Relaxed surfaces of Tl2SeS (Fmmm)

Miller indices refer to the conventional cell with roughly a = 10.9 Å, b = 11.3 Å, c = 6.9 Å. A slab's termination, or an adsorbate's site, needn't be the most stable one. Unless it was free, the lattice is the bulk crystal's, which may come from another functional.

A (100) slab (6 S, 6 Se and 12 Tl atoms), relaxed in r2SCAN+rVV10 with the first 12 atoms held:
24
Lattice="6.6052 0 0 -2.9486 5.9105 0 0 0 31.066" pbc="T T F"
Se 1.828 2.955 11.995
Tl 3.303 0 12.755
Tl -1.474 2.955 12.755
Se 0 0 13.516
Tl 0.931 1.506 15.533
S 3.476 1.936 15.533
S 0.181 3.974 15.533
Tl 2.725 4.405 15.533
Se 0 0 17.55
Tl 3.303 0 18.311
Tl -1.474 2.955 18.311
Se 1.828 2.955 19.071
Tl 3.303 0 7.597
Se 1.828 2.955 7.947
S 4.91 0.89 9.979
Tl 0.759 1.568 9.951
Tl 2.897 4.343 9.951
S -1.253 5.02 9.979
S 4.91 0.89 21.087
Tl 0.759 1.568 21.115
Tl 2.897 4.343 21.115
S -1.253 5.02 21.087
Se 1.828 2.955 23.119
Tl 3.303 0 23.469

A (100) slab (6 S, 6 Se and 12 Tl atoms), relaxed in r2SCAN+rVV10 with the first 11 atoms held:
24
Lattice="6.6052 0 0 -2.9486 5.9105 0 0 0 30.3055" pbc="T T F"
Se 0 0 11.995
Tl 3.303 0 12.755
Tl -1.474 2.955 12.755
Se 1.828 2.955 13.516
S 4.958 1.019 15.533
Tl 0.897 1.45 15.533
Tl 2.76 4.461 15.533
S -1.301 4.891 15.533
Se 1.828 2.955 17.55
Tl 3.303 0 18.311
Tl -1.474 2.955 18.311
Tl 3.303 0 7.463
Tl -1.474 2.955 7.463
Se 0 0 7.776
S 3.533 1.901 9.724
S 0.123 4.01 9.724
Tl 0.916 1.48 9.952
Tl 2.741 4.43 9.952
Se 0 0 18.902
S 3.452 1.951 20.79
S 0.205 3.96 20.79
Tl 0.924 1.494 21.051
Tl 2.732 4.416 21.051
Se 0 0 22.961

A (010) slab (12 S, 12 Se and 24 Tl atoms), relaxed in r2SCAN+rVV10:
48
Lattice="6.9502 0 0 0 11.1107 0 0 0 31.2515" pbc="T T F"
Tl 1.738 2.778 7.523
Tl 1.738 8.333 7.523
S 3.246 0 8.141
S 0.229 5.555 8.141
Tl 5.112 0 9.835
Tl 5.313 5.555 9.835
Se 6.916 2.004 9.983
Se 3.509 3.552 9.983
Se 3.509 7.559 9.983
Se 6.916 9.107 9.983
Tl 1.72 0 10.244
Tl 1.755 5.555 10.244
S 3.569 0 11.978
S 6.856 5.555 11.978
Tl 5.213 2.778 12.734
Tl 5.213 8.333 12.734
Tl 1.738 2.778 12.895
Tl 1.738 8.333 12.895
S 0.031 0 13.691
S 3.444 5.555 13.691
Tl 1.735 0 15.626
Tl 5.27 0 15.626
Se 3.496 2.018 15.626
Se 6.929 3.537 15.626
Tl 1.74 5.555 15.626
Tl 5.155 5.555 15.626
Se 6.929 7.573 15.626
Se 3.496 9.093 15.626
S 0.031 0 17.561
S 3.444 5.555 17.561
Tl 1.738 2.778 18.357
Tl 1.738 8.333 18.357
Tl 5.213 2.778 18.517
Tl 5.213 8.333 18.517
S 3.569 0 19.274
S 6.856 5.555 19.274
Tl 1.72 0 21.007
Tl 1.755 5.555 21.007
Se 6.916 2.004 21.269
Se 3.509 3.552 21.269
Se 3.509 7.559 21.269
Se 6.916 9.107 21.269
Tl 5.112 0 21.416
Tl 5.313 5.555 21.416
S 3.246 0 23.111
S 0.229 5.555 23.111
Tl 1.738 2.778 23.729
Tl 1.738 8.333 23.729

A (110) slab (6 S, 6 Se and 12 Tl atoms), relaxed in r2SCAN+rVV10:
24
Lattice="6.9502 0 0 0 7.9003 0 0 0 25.1681" pbc="T T F"
Se 0 1.536 7.222
S 3.475 6.56 7.388
Tl 1.763 0.095 8.578
Tl 5.188 0.095 8.578
Tl 1.752 3.985 8.752
Tl 5.198 3.985 8.752
S 3.475 1.508 9.975
Se 0 6.55 10.062
Se 3.475 5.49 11.144
S 0 2.723 11.192
Tl 1.735 0.131 12.584
Tl 5.215 0.131 12.584
Tl 1.705 4.081 12.584
Tl 5.245 4.081 12.584
Se 3.475 2.673 14.024
S 0 5.439 13.976
Se 0 1.612 15.107
S 3.475 6.654 15.193
Tl 1.752 4.178 16.416
Tl 5.198 4.178 16.416
Tl 1.763 0.167 16.59
Tl 5.188 0.167 16.59
S 3.475 1.602 17.78
Se 0 6.626 17.947

A (331) slab (10 S, 10 Se and 20 Tl atoms), relaxed in r2SCAN+rVV10 with the first 14 atoms held:
40
Lattice="7.9003 0 0 -3.9064 11.1485 0 0 0 26.7975" pbc="T T F"
Tl 0 1.656 11.54
Tl 3.95 1.625 11.552
S 2.616 7.416 12.125
S 1.377 3.732 12.21
Tl 0.044 9.524 12.783
Tl 3.994 9.493 12.795
Se 5.412 4.141 13.289
Se 6.482 0.508 13.509
Tl 0.044 6.274 14.014
Tl 3.994 6.305 14.003
S 2.616 0.917 14.587
S -2.529 8.381 14.673
Tl 0.044 3.024 15.246
Tl 3.994 2.994 15.257
S -1.269 9.2 7.259
Tl -0.062 0.926 7.876
Se 1.476 5.806 8.271
Tl 3.486 0.128 8.365
Se 2.541 2.452 8.427
Tl 0.253 8.026 8.969
Tl 4.183 8.311 8.994
S 6.465 2.749 9.719
S 1.472 10.194 9.705
Tl 0.022 4.816 10.264
Tl 3.814 4.897 10.31
Se -2.525 10.631 10.775
Se -1.362 7.014 10.941
Se 1.449 8.783 15.856
Se 2.613 5.167 16.022
Tl -3.726 10.901 16.487
Tl 0.066 10.982 16.534
S 5.429 1.9 17.079
S -1.384 5.604 17.092
Tl 3.804 7.486 17.803
Tl -0.165 7.772 17.829
Se 1.453 2.197 18.371
Tl 0.508 4.521 18.432
Se -1.389 9.991 18.526
Tl 4.056 3.723 18.922
S 1.356 6.598 19.538
